Relaxed surfaces of Ni2Ge (Pnma)

Miller indices refer to the conventional cell with roughly a = 5.1 Å, b = 3.8 Å, c = 7.2 Å. A slab's termination, or an adsorbate's site, needn't be the most stable one. Unless it was free, the lattice is the bulk crystal's, which may come from another functional.

A (010) slab (12 Ge and 24 Ni atoms), relaxed in RPBE:
36
Lattice="5.2047 0 0 0 7.3375 0 0 0 23.6471" pbc="T T F"
Ge 4.198 0.492 6.826
Ge 1.595 3.177 6.826
Ni 1.749 0.739 7.077
Ni 4.351 2.93 7.077
Ni 2.431 5.42 7.126
Ni 5.033 5.587 7.126
Ge 3.701 4.44 8.87
Ge 1.099 6.566 8.87
Ni 0.177 1.551 8.958
Ni 2.779 2.118 8.958
Ni 0.9 4.093 8.967
Ni 3.502 6.913 8.967
Ni 2.393 5.197 10.847
Ni 4.996 5.809 10.847
Ni 1.694 0.432 10.858
Ge 4.09 0.843 10.869
Ge 1.488 2.825 10.869
Ni 4.296 3.237 10.858
Ni 0.209 1.529 12.8
Ni 2.811 2.14 12.8
Ni 0.909 4.101 12.789
Ge 3.717 4.512 12.778
Ge 1.115 6.494 12.778
Ni 3.511 6.905 12.789
Ni 1.702 0.424 14.68
Ni 4.305 3.244 14.68
Ni 2.426 5.219 14.689
Ni 5.028 5.787 14.689
Ge 4.106 0.771 14.777
Ge 1.504 2.898 14.777
Ni 0.172 1.751 16.521
Ni 2.774 1.918 16.521
Ni 0.854 4.408 16.57
Ni 3.456 6.598 16.57
Ge 3.609 4.16 16.821
Ge 1.007 6.846 16.821

A (010) slab with CO added as an adsorbate (1 C, 24 Ge, 48 Ni and 1 O atoms), relaxed in RPBE with the first 36 atoms held:
74
Lattice="5.2047 7.3375 0 -5.2047 7.3375 0 0 0 23.6471" pbc="T T F"
Ge 1.595 3.177 5.576
Ge -1.007 7.829 5.576
Ge 4.198 7.829 5.576
Ge 1.595 10.515 5.576
Ni -0.854 2.93 5.827
Ni -3.456 8.077 5.827
Ni 1.749 8.077 5.827
Ni -0.854 10.267 5.827
Ni -2.774 5.42 5.876
Ni 2.431 5.42 5.876
Ni -0.172 5.587 5.876
Ni -0.172 12.924 5.876
Ge -1.504 4.44 7.62
Ge -4.106 6.566 7.62
Ge 1.099 6.566 7.62
Ge -1.504 11.777 7.62
Ni 0.177 1.551 7.708
Ni 0.9 4.093 7.717
Ni -1.702 6.913 7.717
Ni 3.502 6.913 7.717
Ni 0.177 8.888 7.708
Ni -2.426 9.456 7.708
Ni 2.779 9.456 7.708
Ni 0.9 11.431 7.717
Ge 1.488 2.825 9.619
Ni -0.909 3.237 9.608
Ni -2.811 5.197 9.597
Ni 2.393 5.197 9.597
Ni -0.209 5.809 9.597
Ni -3.511 7.77 9.608
Ni 1.694 7.77 9.608
Ge -1.115 8.181 9.619
Ge 4.09 8.181 9.619
Ge 1.488 10.163 9.619
Ni -0.909 10.574 9.608
Ni -0.209 13.146 9.597
Ni 0.904 4.142 11.498
Ge -1.457 4.537 11.492
Ni -2.412 9.426 11.489
Ni 2.796 9.471 11.523
Ni 0.89 11.467 11.508
Ge -1.475 11.887 11.493
Ni 0.208 1.515 11.56
Ge -4.053 6.535 11.561
Ge 1.09 6.534 11.594
Ni -1.607 6.945 11.618
Ni 3.528 6.948 11.589
Ni 0.198 8.871 11.585
Ni -0.859 3.197 13.327
Ni -2.738 5.26 13.309
Ni -0.976 10.518 13.331
Ge 1.558 2.968 13.446
Ni 2.446 5.254 13.364
Ni -3.537 7.825 13.526
Ni 1.717 7.809 13.5
Ge 1.501 10.307 13.485
Ni -0.126 13.068 13.501
Ge 4.181 8.092 13.649
Ni -0.11 5.75 13.683
Ge -1.063 8.065 13.718
Ni 2.859 9.421 15.213
Ni 3.368 6.504 15.316
Ni -2.064 6.56 15.31
Ni 0.264 9.321 15.294
Ni -2.403 9.538 15.345
Ni 0.31 2.077 15.393
Ni 1.387 11.832 15.424
Ge -1.279 4.27 15.473
Ni 1.383 4.425 15.545
Ge -1.05 11.572 15.538
Ge -4.453 6.908 15.658
Ge 1.011 6.975 15.696
C 1.507 2.846 16.749
O 1.56 2.757 17.935

A (010) slab (24 Ge and 48 Ni atoms), relaxed in RPBE with the first 36 atoms held:
72
Lattice="5.2047 7.3375 0 -5.2047 7.3375 0 0 0 23.6471" pbc="T T F"
Ge 1.595 3.177 5.576
Ge -1.007 7.829 5.576
Ge 4.198 7.829 5.576
Ge 1.595 10.515 5.576
Ni -0.854 2.93 5.827
Ni -3.456 8.077 5.827
Ni 1.749 8.077 5.827
Ni -0.854 10.267 5.827
Ni -2.774 5.42 5.876
Ni 2.431 5.42 5.876
Ni -0.172 5.587 5.876
Ni -0.172 12.924 5.876
Ge -1.504 4.44 7.62
Ge -4.106 6.566 7.62
Ge 1.099 6.566 7.62
Ge -1.504 11.777 7.62
Ni 0.177 1.551 7.708
Ni 0.9 4.093 7.717
Ni -1.702 6.913 7.717
Ni 3.502 6.913 7.717
Ni 0.177 8.888 7.708
Ni -2.426 9.456 7.708
Ni 2.779 9.456 7.708
Ni 0.9 11.431 7.717
Ge 1.488 2.825 9.619
Ni -0.909 3.237 9.608
Ni -2.811 5.197 9.597
Ni 2.393 5.197 9.597
Ni -0.209 5.809 9.597
Ni -3.511 7.77 9.608
Ni 1.694 7.77 9.608
Ge -1.115 8.181 9.619
Ge 4.09 8.181 9.619
Ge 1.488 10.163 9.619
Ni -0.909 10.574 9.608
Ni -0.209 13.146 9.597
Ni 0.905 4.122 11.518
Ge -1.466 4.539 11.494
Ni -2.414 9.456 11.527
Ni 2.79 9.458 11.519
Ni 0.895 11.458 11.514
Ge -1.477 11.872 11.499
Ni 0.201 1.527 11.568
Ge -4.086 6.521 11.553
Ge 1.104 6.521 11.563
Ni -1.651 6.939 11.589
Ni 3.537 6.936 11.576
Ni 0.197 8.864 11.576
Ni -0.919 3.221 13.344
Ni -2.762 5.251 13.336
Ni 2.449 5.265 13.352
Ni -0.922 10.558 13.357
Ge 1.521 2.97 13.507
Ni -3.533 7.795 13.486
Ni 1.689 7.796 13.482
Ge 1.518 10.296 13.498
Ni -0.148 13.099 13.513
Ni -0.144 5.764 13.562
Ge 4.133 8.092 13.626
Ge -1.08 8.079 13.653
Ni 2.803 9.379 15.247
Ni 0.217 1.971 15.29
Ni -1.973 6.518 15.308
Ni 3.33 6.527 15.319
Ni 0.224 9.293 15.291
Ni -2.413 9.369 15.257
Ni 1.24 4.509 15.422
Ni 1.191 11.836 15.391
Ge -1.288 4.194 15.554
Ge -4.36 6.953 15.644
Ge -1.304 11.507 15.58
Ge 0.933 6.966 15.655
